Relaxed structures from a DFT study of a free-standing (100) film of 6 cation layers cut from monoclinic (P21/c) HfO2; 1×2 cell, bare

They can include metastable forms, forms that only their symmetry keeps from distorting, and reference structures, such as a clean host or a free molecule. Many lattices were held, and may come from another functional. Learned potentials proposed many of the starting structures, and made any amorphous part.

A film (24 Hf and 48 O atoms), relaxed in r2SCAN+rVV10:
72
Lattice="5.1829 0 0 0 10.4979 0 0 0 28.2" pbc="T T F"
O 0.899 1.186 6.99
O 1.674 3.81 6.99
O 0.899 6.435 6.99
O 1.674 9.059 6.99
Hf 2.222 0.169 8.008
Hf 0.35 2.793 8.008
Hf 2.222 5.417 8.008
Hf 0.35 8.042 8.008
O 3.808 1.472 8.759
O 3.948 4.097 8.759
O 3.808 6.721 8.76
O 3.948 9.346 8.759
O 1.319 1.623 9.442
O 1.254 4.247 9.442
O 1.319 6.872 9.442
O 1.254 9.496 9.442
Hf 4.917 0.267 10.197
Hf 2.839 2.891 10.197
Hf 4.917 5.516 10.197
Hf 2.839 8.14 10.197
O 4.354 2.039 11.216
O 3.402 4.663 11.217
O 4.354 7.288 11.216
O 3.402 9.912 11.217
O 0.797 0.207 11.968
O 1.775 2.831 11.968
O 0.797 5.456 11.968
O 1.775 8.08 11.968
Hf 0.221 1.987 12.984
Hf 2.351 4.611 12.984
Hf 0.221 7.236 12.984
Hf 2.351 9.86 12.984
O 3.83 0.656 13.827
O 3.924 3.281 13.827
O 3.83 5.905 13.827
O 3.924 8.53 13.827
O 1.333 0.768 14.373
O 1.239 3.393 14.373
O 1.333 6.017 14.373
O 1.239 8.641 14.373
Hf 2.812 2.063 15.217
Hf 4.943 4.687 15.217
Hf 2.812 7.311 15.217
Hf 4.943 9.936 15.217
O 4.367 1.219 16.232
O 3.388 3.843 16.233
O 4.367 6.468 16.232
O 3.388 9.092 16.233
O 1.762 2.011 16.984
O 0.809 4.635 16.984
O 1.762 7.26 16.984
O 0.809 9.884 16.984
Hf 0.247 1.159 18.003
Hf 2.325 3.783 18.004
Hf 0.247 6.408 18.003
Hf 2.325 9.032 18.004
O 3.909 2.427 18.758
O 3.845 5.052 18.759
O 3.909 7.676 18.758
O 3.845 10.301 18.759
O 1.215 2.577 19.441
O 1.356 5.202 19.441
O 1.215 7.826 19.441
O 1.356 10.451 19.441
Hf 2.941 1.257 20.192
Hf 4.813 3.882 20.192
Hf 2.941 6.506 20.192
Hf 4.813 9.13 20.192
O 4.265 0.241 21.21
O 3.488 2.865 21.21
O 4.265 5.49 21.21
O 3.488 8.114 21.21

A film (24 Hf and 48 O atoms), relaxed in r2SCAN+rVV10:
72
Lattice="5.1829 0 0 0 10.4979 0 0 0 28.5" pbc="T T F"
O 3.762 1.459 6.981
O 1.116 3.85 7.243
O 1.166 6.709 7.185
O 1.253 9.577 7.191
Hf 4.943 2.672 8.046
Hf 2.556 0.28 8.066
Hf 2.043 5.335 8.271
Hf 0.371 8.159 8.276
O 3.719 4.067 8.944
O 3.885 9.391 8.909
O 3.81 6.726 9.039
O 1.083 1.482 9.091
O 3.611 1.449 9.462
O 1.288 6.795 9.7
O 1.132 4.194 9.793
O 1.258 9.384 9.768
Hf 4.987 0.284 10.506
Hf 2.703 2.931 10.546
Hf 4.886 5.526 10.498
Hf 2.814 8.118 10.454
O 3.359 4.651 11.497
O 4.342 7.269 11.523
O 3.493 9.843 11.497
O 4.426 2.118 11.552
O 0.896 0.262 12.219
O 1.794 2.806 12.316
O 0.775 5.437 12.285
O 1.788 8.06 12.255
Hf 0.197 1.994 13.309
Hf 2.344 4.622 13.307
Hf 0.225 7.23 13.269
Hf 2.394 9.841 13.253
O 3.857 0.644 14.114
O 3.824 5.905 14.133
O 3.943 8.524 14.134
O 3.91 3.286 14.15
O 1.356 0.749 14.672
O 1.231 3.397 14.686
O 1.33 6.019 14.683
O 1.259 8.644 14.652
Hf 2.808 2.053 15.524
Hf 4.936 4.69 15.531
Hf 2.814 7.317 15.518
Hf 4.965 9.929 15.515
O 4.375 1.217 16.524
O 3.384 3.841 16.545
O 4.366 6.469 16.54
O 3.397 9.093 16.534
O 1.764 2.007 17.29
O 0.807 4.634 17.295
O 1.762 7.262 17.285
O 0.814 9.881 17.288
Hf 0.247 1.156 18.306
Hf 2.325 3.782 18.312
Hf 0.25 6.408 18.309
Hf 2.332 9.031 18.305
O 3.911 2.425 19.061
O 3.845 5.052 19.066
O 3.912 7.676 19.064
O 3.849 10.3 19.061
O 1.215 2.574 19.746
O 1.22 7.826 19.745
O 1.359 10.449 19.743
O 1.357 5.202 19.75
Hf 2.943 1.255 20.495
Hf 4.814 3.88 20.498
Hf 2.944 6.505 20.499
Hf 4.817 9.129 20.496
O 4.267 0.238 21.514
O 3.489 2.862 21.514
O 4.264 5.485 21.519
O 3.496 8.111 21.517

A film (24 Hf and 48 O atoms), relaxed in r2SCAN+rVV10:
72
Lattice="5.1829 0 0 0 10.4979 0 0 0 28.7" pbc="T T F"
O 4.535 3.671 6.99
O 4.684 6.56 7.176
O 1.45 1.286 7.27
O 1.57 8.947 7.532
Hf 3.621 5.059 7.974
Hf 0.449 2.634 8.255
Hf 0.148 7.933 8.42
Hf 2.301 0.048 8.525
O 2.039 3.906 8.779
O 3.974 1.44 9.135
O 3.916 9.27 9.215
O 4.589 4.096 9.549
O 3.677 6.612 9.489
O 1.142 6.857 9.841
O 1.403 1.53 9.91
O 1.243 9.475 9.978
Hf 2.893 2.922 10.561
Hf 4.951 0.246 10.685
Hf 2.707 8.069 10.681
Hf 4.938 5.68 10.854
O 3.287 4.698 11.638
O 4.319 2.013 11.666
O 3.391 9.884 11.672
O 4.268 7.337 11.849
O 1.723 2.89 12.32
O 0.796 0.217 12.466
O 0.785 5.482 12.547
O 1.727 8.075 12.477
Hf 0.232 2.007 13.411
Hf 2.371 9.874 13.446
Hf 2.381 4.61 13.46
Hf 0.206 7.281 13.568
O 3.836 0.676 14.304
O 3.927 3.291 14.284
O 3.832 5.915 14.337
O 3.914 8.562 14.357
O 1.338 0.798 14.841
O 1.248 3.4 14.814
O 1.346 6.034 14.908
O 1.246 8.675 14.885
Hf 2.815 2.075 15.689
Hf 4.959 4.696 15.703
Hf 2.813 7.331 15.737
Hf 4.948 9.975 15.712
O 4.37 1.247 16.721
O 3.391 3.862 16.703
O 4.379 6.484 16.726
O 3.403 9.115 16.748
O 1.766 2.034 17.461
O 0.812 4.65 17.474
O 1.768 7.284 17.496
O 0.821 9.914 17.478
Hf 0.256 1.184 18.493
Hf 2.335 3.802 18.483
Hf 0.25 6.427 18.502
Hf 2.331 9.061 18.506
O 3.916 2.45 19.246
O 3.849 5.073 19.245
O 3.917 7.699 19.256
O 3.855 10.327 19.258
O 1.225 2.601 19.924
O 1.363 5.222 19.929
O 1.221 7.85 19.945
O 1.363 10.478 19.938
Hf 2.951 1.279 20.686
Hf 4.821 3.904 20.678
Hf 2.946 6.528 20.685
Hf 4.819 9.152 20.692
O 4.268 0.261 21.71
O 3.5 2.888 21.7
O 4.275 5.511 21.696
O 3.495 8.134 21.707
